Relaxed crystal structures

SrZn3Ti4O12 (Im-3), relaxed in r2SCAN:
{"group": "Im-3", "cell": {"a": 7.469}, "sites": [["Sr", "2a", 0, 0, 0], ["Zn", "6b", 0, 0.5, 0.5], ["Ti", "8c", 0.25, 0.25, 0.25], ["O", "24g", 0, 0.1861, 0.3023]]}

Pb3ZnTi4O12 (R3), relaxed in r2SCAN:
{"group": "R3", "cell": {"a": 5.47, "c": 27.778}, "sites": [["Zn", "3a", 0, 0, 0.0253], ["Pb", "3a", 0, 0, 0.2625], ["Pb", "3a", 0, 0, 0.5131], ["Pb", "3a", 0, 0, 0.7615], ["Ti", "3a", 0, 0, 0.1337], ["Ti", "3a", 0, 0, 0.3817], ["Ti", "3a", 0, 0, 0.6355], ["Ti", "3a", 0, 0, 0.8849], ["O", "9b", 0.6153, 1.0042, 0.0003], ["O", "9b", 0.0081, 0.4664, 0.25], ["O", "9b", 0.5235, 0.9968, 0.5001], ["O", "9b", 0.0059, 0.4654, 0.7478]]}

PbMg3Ti4O12 (R-3), relaxed in r2SCAN:
{"group": "R-3", "cell": {"a": 5.074, "c": 63.896}, "sites": [["Pb", "6c", 0, 0, 0.3557], ["Mg", "6c", 0, 0, 0.423], ["Mg", "6c", 0, 0, 0.0995], ["Mg", "6c", 0, 0, 0.162], ["Ti", "6c", 0, 0, 0.0546], ["Ti", "6c", 0, 0, 0.7286], ["Ti", "6c", 0, 0, 0.7922], ["Ti", "6c", 0, 0, 0.4689], ["O", "18f", 0.342, 0.3048, 0.0412], ["O", "18f", 0.32, 0.0247, 0.0757], ["O", "18f", 0.018, 0.6458, 0.1133], ["O", "18f", 0.9823, 0.3543, 0.1479]]}

Mg3Ti4GeO12 (R-3), relaxed in r2SCAN:
{"group": "R-3", "cell": {"a": 5.038, "c": 62.238}, "sites": [["Ge", "6c", 0, 0, 0.3557], ["Mg", "6c", 0, 0, 0.4206], ["Mg", "6c", 0, 0, 0.0973], ["Mg", "6c", 0, 0, 0.162], ["Ti", "6c", 0, 0, 0.0509], ["Ti", "6c", 0, 0, 0.7256], ["Ti", "6c", 0, 0, 0.791], ["Ti", "6c", 0, 0, 0.4678], ["O", "18f", 0.3379, 0.3357, 0.0382], ["O", "18f", 0.3198, 0.0283, 0.073], ["O", "18f", 0.0184, 0.6464, 0.1116], ["O", "18f", 0.9821, 0.3533, 0.1473]]}

PbCd3Ti4O12 (R-3), relaxed in r2SCAN:
{"group": "R-3", "cell": {"a": 5.229, "c": 65.615}, "sites": [["Pb", "6c", 0, 0, 0.3525], ["Cd", "6c", 0, 0, 0.4173], ["Cd", "6c", 0, 0, 0.0979], ["Cd", "6c", 0, 0, 0.16], ["Ti", "6c", 0, 0, 0.0502], ["Ti", "6c", 0, 0, 0.7227], ["Ti", "6c", 0, 0, 0.7915], ["Ti", "6c", 0, 0, 0.466], ["O", "18f", 0.3366, 0.3023, 0.0369], ["O", "18f", 0.3255, 0.0496, 0.07], ["O", "18f", 0.0117, 0.6213, 0.1119], ["O", "18f", 0.9886, 0.3778, 0.1456]]}

Ca3PbTi4O12 (R-3), relaxed in r2SCAN:
{"group": "R-3", "cell": {"a": 5.26, "c": 65.876}, "sites": [["Pb", "6c", 0, 0, 0.3522], ["Ca", "6c", 0, 0, 0.4164], ["Ca", "6c", 0, 0, 0.0979], ["Ca", "6c", 0, 0, 0.1601], ["Ti", "6c", 0, 0, 0.0498], ["Ti", "6c", 0, 0, 0.7225], ["Ti", "6c", 0, 0, 0.7913], ["Ti", "6c", 0, 0, 0.4656], ["O", "18f", 0.3349, 0.3053, 0.0368], ["O", "18f", 0.3255, 0.0636, 0.0699], ["O", "18f", 0.0106, 0.6091, 0.1114], ["O", "18f", 0.9899, 0.387, 0.1456]]}

PbMg3Ti4O12 (Im-3), relaxed in r2SCAN:
{"group": "Im-3", "cell": {"a": 7.492}, "sites": [["Pb", "2a", 0, 0, 0], ["Mg", "6b", 0, 0.5, 0.5], ["Ti", "8c", 0.25, 0.25, 0.25], ["O", "24g", 0, 0.1909, 0.3044]]}

PbMg3Ti4O12 (R-3), relaxed in r2SCAN:
{"group": "R-3", "cell": {"a": 5.075, "c": 127.431}, "sites": [["Pb", "6c", 0, 0, 0.0179], ["Pb", "6c", 0, 0, 0.3733], ["Mg", "6c", 0, 0, 0.4071], ["Mg", "6c", 0, 0, 0.0787], ["Mg", "6c", 0, 0, 0.11], ["Mg", "6c", 0, 0, 0.7814], ["Mg", "6c", 0, 0, 0.8129], ["Mg", "6c", 0, 0, 0.4842], ["Ti", "6c", 0, 0, 0.3335], ["Ti", "6c", 0, 0, 0.0562], ["Ti", "6c", 0, 0, 0.7265], ["Ti", "6c", 0, 0, 0.7584], ["Ti", "6c", 0, 0, 0.4301], ["Ti", "6c", 0, 0, 0.4613], ["Ti", "6c", 0, 0, 0.1329], ["Ti", "6c", 0, 0, 0.1642], ["O", "18f", 0.9997, 0.3669, 0.0085], ["O", "18f", 0.342, 0.3049, 0.0494], ["O", "18f", 0.32, 0.0247, 0.0667], ["O", "18f", 0.0179, 0.6458, 0.0856], ["O", "18f", 0.9823, 0.3543, 0.1029], ["O", "18f", 0.6842, 0.9788, 0.1218], ["O", "18f", 0.6492, 0.6879, 0.1391], ["O", "18f", 0.3508, 0.3121, 0.158]]}
